Relaxed structures: P63/mmc Ru(10-10) on I4/mmm BaO2(001)

6 cells of Ru(10-10) on 5 of BaO2(001), with [0001] along [120]; the film is strained by +4.7% and −0.7% in the plane and −1.1% along its normal. The learned potential PET-MAD placed the film on the substrate, for up to three pairs of terminations. DFT then relaxed up to 6 Å on each side of the interface, with the rest of the substrate held and the rest of the film rigid, and the same atoms of each slab alone.

The interface (Ba30O60Ru60), relaxed in r2SCAN+rVV10:
150
Lattice="3.7904 7.5807 0 -7.5807 3.7904 0 0 0 44.8" pbc="T T F"
O -3.794 3.781 7.054
O -0.004 3.781 7.054
O -3.794 7.572 7.054
O -0.004 7.572 7.054
O 3.787 7.572 7.054
Ba -1.901 1.881 7.813
Ba -5.691 5.672 7.813
Ba -1.901 5.672 7.813
Ba 1.89 5.672 7.813
Ba -1.901 9.462 7.813
O -3.797 3.783 8.548
O -0.006 3.783 8.548
O -3.797 7.573 8.548
O -0.006 7.573 8.548
O 3.784 7.573 8.548
O -1.898 1.896 10.451
O -5.688 5.687 10.451
O -1.898 5.687 10.451
O 1.892 5.687 10.451
O -1.898 9.477 10.451
Ba -3.794 3.784 11.193
Ba -0.003 3.784 11.193
Ba -3.794 7.574 11.193
Ba -0.003 7.574 11.193
Ba 3.787 7.574 11.193
O -1.895 1.895 11.93
O -5.686 5.686 11.93
O -1.895 5.686 11.93
O 1.895 5.686 11.93
O -1.895 9.476 11.93
O 0 0 13.847
O -3.79 3.79 13.847
O 0 3.79 13.847
O -3.79 7.581 13.847
O 0 7.581 13.847
Ba -1.895 1.895 14.592
Ba -5.686 5.686 14.592
Ba -1.895 5.686 14.592
Ba 1.895 5.686 14.592
Ba -1.895 9.476 14.592
O 0 0 15.337
O -3.79 3.79 15.337
O 0 3.79 15.337
O -3.79 7.581 15.337
O 0 7.581 15.337
O -1.895 1.895 17.253
O -5.686 5.686 17.253
O -1.895 5.686 17.253
O 1.895 5.686 17.253
O -1.895 9.476 17.253
Ba 0 0 17.998
Ba -3.79 3.79 17.998
Ba 0 3.79 17.998
Ba -3.79 7.581 17.998
Ba 0 7.581 17.998
O -1.895 1.895 18.743
O -5.686 5.686 18.743
O -1.895 5.686 18.743
O 1.895 5.686 18.743
O -1.895 9.476 18.743
O 0 0 20.66
O -3.79 3.79 20.66
O 0 3.79 20.66
O -3.79 7.581 20.66
O 0 7.581 20.66
Ba 1.888 5.69 21.256
Ba -1.892 1.898 21.484
Ba -5.688 5.664 21.474
Ba -1.889 5.689 21.484
Ba -1.893 9.477 21.476
O -3.771 3.798 22.123
O 0.065 3.842 22.13
O 0.041 7.534 22.134
O 3.725 7.524 22.13
O -3.849 7.621 22.129
O -1.984 9.504 24.132
O -1.904 1.865 24.16
O -5.662 5.62 24.164
O -1.864 5.669 24.235
Ba -3.737 3.808 24.625
Ba -3.692 7.449 24.645
Ba -0.039 3.711 24.675
Ba -7.463 3.844 24.665
Ba -0.111 7.804 24.703
O 1.884 5.643 24.998
O 1.203 5.971 26.227
O -0.989 2.874 27.012
O -5.305 7.225 26.969
O -4.427 2.6 27.09
O -1.921 7.613 27.059
Ru -2.685 2.444 28.037
Ru -5.582 3.853 28.034
Ru 1.594 5.077 27.975
Ru -0.862 6.281 28.05
Ru -0.387 1.262 28.112
Ru -3.65 7.715 28.052
Ru -1.285 8.866 28.667
Ru -0.672 3.822 28.782
Ru -3.189 5.069 28.794
Ru -5.675 6.334 28.767
Ru 1.289 7.575 28.818
Ru -3.897 10.185 28.811
Ru -4.134 3.16 30.285
Ru -6.654 4.471 30.328
Ru 0.319 5.661 30.316
Ru -2.221 6.983 30.272
Ru -1.615 1.914 30.365
Ru -4.762 8.237 30.361
Ru 0.609 3.172 31.032
Ru -1.934 4.45 31.022
Ru -4.425 5.691 31.02
Ru -0.039 8.217 30.997
Ru -2.537 9.49 31.002
Ru 2.495 6.959 31.08
Ru -0.334 1.284 32.628
Ru -2.883 2.544 32.598
Ru -5.388 3.805 32.602
Ru 1.548 5.065 32.629
Ru -0.976 6.333 32.598
Ru -3.486 7.594 32.606
Ru -0.656 3.806 33.34
Ru -3.183 5.069 33.34
Ru -5.71 6.333 33.34
Ru 1.239 7.596 33.34
Ru -1.288 8.86 33.34
Ru -3.815 10.123 33.34
Ru -1.604 1.911 34.931
Ru -4.131 3.175 34.931
Ru -6.658 4.438 34.931
Ru 0.292 5.702 34.931
Ru -2.235 6.965 34.931
Ru -4.762 8.228 34.931
Ru 0.61 3.176 35.671
Ru -1.917 4.439 35.671
Ru -4.444 5.703 35.671
Ru 2.505 6.966 35.671
Ru -0.022 8.23 35.671
Ru -2.549 9.493 35.671
Ru -0.338 1.282 37.202
Ru -2.865 2.545 37.202
Ru -5.392 3.809 37.202
Ru 1.557 5.072 37.202
Ru -0.97 6.335 37.202
Ru -3.497 7.599 37.202
Ru -0.654 3.806 37.828
Ru -3.181 5.07 37.828
Ru -5.708 6.333 37.828
Ru 1.241 7.596 37.828
Ru -1.286 8.86 37.828
Ru -3.813 10.123 37.828

The strained slab of P63/mmc Ru(10-10) alone (Ru60), relaxed in r2SCAN+rVV10:
60
Lattice="3.7904 7.5807 0 -7.5807 3.7904 0 0 0 23.04" pbc="T T F"
Ru -0.334 1.248 6.639
Ru -2.861 2.511 6.639
Ru -5.388 3.775 6.639
Ru 1.561 5.038 6.639
Ru -0.966 6.302 6.639
Ru -3.493 7.565 6.639
Ru -0.65 3.775 7.329
Ru -3.177 5.039 7.329
Ru -5.704 6.302 7.329
Ru 1.245 7.566 7.329
Ru -1.282 8.829 7.329
Ru -3.809 10.092 7.329
Ru -1.598 1.88 8.83
Ru -4.125 3.143 8.83
Ru -6.651 4.407 8.83
Ru 0.298 5.67 8.83
Ru -2.229 6.934 8.83
Ru -4.756 8.197 8.83
Ru 0.613 3.143 9.582
Ru -1.913 4.407 9.582
Ru -4.44 5.67 9.582
Ru 2.509 6.934 9.582
Ru -0.018 8.197 9.582
Ru -2.545 9.461 9.582
Ru -0.334 1.248 11.156
Ru -2.861 2.512 11.156
Ru -5.388 3.775 11.156
Ru 1.561 5.038 11.156
Ru -0.966 6.302 11.156
Ru -3.493 7.566 11.156
Ru -0.65 3.775 11.877
Ru -3.177 5.038 11.877
Ru -5.704 6.302 11.877
Ru 1.245 7.565 11.877
Ru -1.282 8.829 11.877
Ru -3.809 10.092 11.877
Ru -1.598 1.88 13.467
Ru -4.125 3.144 13.467
Ru -6.652 4.407 13.467
Ru 0.297 5.671 13.467
Ru -2.23 6.934 13.467
Ru -4.756 8.198 13.467
Ru 0.616 3.145 14.208
Ru -1.911 4.408 14.208
Ru -4.438 5.672 14.208
Ru 2.511 6.935 14.208
Ru -0.016 8.199 14.208
Ru -2.543 9.462 14.208
Ru -0.332 1.251 15.739
Ru -2.859 2.514 15.739
Ru -5.386 3.778 15.739
Ru 1.563 5.041 15.739
Ru -0.964 6.305 15.739
Ru -3.491 7.568 15.739
Ru -0.648 3.775 16.364
Ru -3.175 5.039 16.364
Ru -5.702 6.302 16.364
Ru 1.247 7.566 16.364
Ru -1.28 8.829 16.364
Ru -3.807 10.093 16.364
